Relaxed point defects in SrCuN (Pnma)

Each is one defect in a periodic cell, named by the atoms that it adds and removes. Nearby atoms may have rearranged, and its site needn't be the most stable one. Unless it was free, the lattice is the bulk crystal's, which may come from another functional.

One N vacancy (Cu24N23Sr24), relaxed in r2SCAN:
71
Lattice="-9.0369 0 5.3608 -18.0737 0 0 0 -13.1863 0" pbc="T T T"
Cu -18.075 -13.18 0.012
Sr -14.996 -12.171 0.026
Sr -17.953 -9.89 0.029
Sr -8.878 -9.89 0.045
Sr -14.996 -7.608 0.026
Cu -18.075 -6.6 0.012
Sr -5.973 -12.038 0.093
Sr -5.973 -7.741 0.093
Cu -15.14 -4.511 0.079
Cu -6.106 -4.521 0.077
Cu -15.14 -2.082 0.079
Cu -6.106 -2.072 0.077
N -2.224 -9.89 1.136
N -11.279 -9.89 1.151
N -18.858 -5.533 1.284
N -9.804 -5.542 1.276
N -18.858 -1.06 1.284
N -9.804 -1.051 1.276
N -14.332 -5.514 1.4
N -5.298 -5.531 1.386
N -14.332 -1.079 1.4
N -5.298 -1.062 1.386
N -6.728 -9.89 1.547
Sr -10.494 -12.054 2.592
Sr -19.546 -12.049 2.596
Sr -19.546 -7.73 2.596
Sr -10.494 -7.725 2.592
Cu -19.659 -4.521 2.595
Cu -10.611 -4.519 2.584
Cu -19.659 -2.072 2.595
Cu -10.611 -2.074 2.584
Cu -13.559 -13.18 2.67
Sr -22.431 -9.89 2.678
Sr -13.362 -9.89 2.69
Cu -13.559 -6.6 2.67
Cu -4.514 -6.58 2.672
Sr -13.722 -3.297 2.705
Sr -4.686 -3.297 2.695
Cu -4.514 -0.013 2.672
Cu -7.445 -11.107 2.785
Cu -16.521 -11.033 2.802
Cu -16.521 -8.746 2.802
Cu -7.445 -8.673 2.785
Sr -16.61 -5.453 2.767
Sr -7.577 -5.453 2.757
Sr -16.61 -1.14 2.767
Sr -7.577 -1.14 2.757
N -20.377 -3.297 3.824
N -11.332 -3.297 3.81
N -12.772 -12.121 3.95
N -12.772 -7.658 3.95
N -21.807 -12.152 3.966
N -21.807 -7.627 3.966
N -17.282 -12.109 4.071
N -8.25 -12.111 4.103
N -17.282 -7.671 4.071
N -8.25 -7.668 4.103
N -24.901 -3.297 4.21
N -15.865 -3.297 4.211
Cu -21.041 -11.114 5.286
Cu -11.974 -11.114 5.27
Cu -21.041 -8.665 5.286
Cu -11.974 -8.665 5.27
Cu -18.06 -6.591 5.349
Sr -12.093 -5.454 5.265
Sr -21.114 -5.435 5.272
Sr -18.236 -3.297 5.332
Sr -9.209 -3.297 5.341
Sr -21.114 -1.158 5.272
Sr -12.093 -1.139 5.265
Cu -18.06 -0.002 5.349

One N vacancy (Cu24N23Sr24, charge +1), relaxed in r2SCAN:
71
Lattice="-9.0369 0 5.3608 -9.0369 0 -5.3608 0 -13.1863 0" pbc="T T T"
Cu -9.033 -13.181 -5.354
Cu -9.034 -6.6 -5.354
N -9.83 -5.541 -4.078
N -9.825 -1.062 -4.081
Sr -10.501 -12.049 -2.762
Sr -10.503 -7.735 -2.761
Cu -10.644 -4.524 -2.77
Cu -10.644 -2.07 -2.767
Sr -13.361 -9.892 -2.703
Sr -4.706 -3.298 -2.654
Cu -7.45 -11.034 -2.582
Cu -7.454 -8.747 -2.579
Sr -7.582 -5.45 -2.602
Sr -7.583 -1.147 -2.601
N -11.37 -3.298 -1.541
N -12.77 -12.147 -1.39
N -3.727 -12.124 -1.403
N -3.727 -7.663 -1.404
N -12.773 -7.642 -1.391
N -8.232 -12.094 -1.308
N -8.23 -7.681 -1.308
N -15.897 -3.297 -1.15
N -6.861 -3.298 -1.149
Cu -12.001 -11.115 -0.067
Cu -2.906 -11.118 -0.087
Cu -12.001 -8.667 -0.063
Cu -2.904 -8.663 -0.085
Sr -3.066 -5.453 -0.093
Sr -12.09 -5.435 -0.085
Sr -12.088 -1.162 -0.083
Sr -3.064 -1.143 -0.093
Cu -9.014 -13.179 -0.02
Sr -14.991 -12.184 0.029
Sr -17.931 -9.891 0.02
Sr -8.862 -9.89 0.039
Sr -14.991 -7.599 0.029
Cu -9.016 -6.605 -0.017
Sr -9.218 -3.299 -0.031
Sr -0.19 -3.299 -0.023
Sr -5.958 -12.042 0.086
Sr -5.957 -7.74 0.087
Cu -15.169 -4.515 0.08
Cu -6.132 -4.523 0.079
Cu -15.167 -2.082 0.082
Cu -6.131 -2.072 0.079
N -2.179 -9.893 1.139
N -11.258 -9.893 1.156
N -9.807 -5.554 1.267
N -9.802 -1.043 1.268
N -14.337 -5.512 1.399
N -5.301 -5.529 1.387
N -14.339 -1.082 1.399
N -5.303 -1.062 1.384
N -6.697 -9.89 1.537
Sr -10.484 -12.053 2.596
Sr -10.486 -7.728 2.597
Cu -10.618 -4.523 2.577
Cu -10.615 -2.071 2.578
Cu -13.56 -13.182 2.674
Sr -13.341 -9.891 2.708
Cu -13.56 -6.601 2.674
Cu -4.52 -6.586 2.675
Sr -4.709 -3.298 2.699
Cu -4.516 -0.011 2.673
Cu -7.421 -11.113 2.77
Cu -7.421 -8.667 2.771
Sr -7.585 -5.448 2.753
Sr -7.585 -1.146 2.756
N -11.352 -3.297 3.794
N -8.236 -12.103 4.1
N -8.236 -7.671 4.095
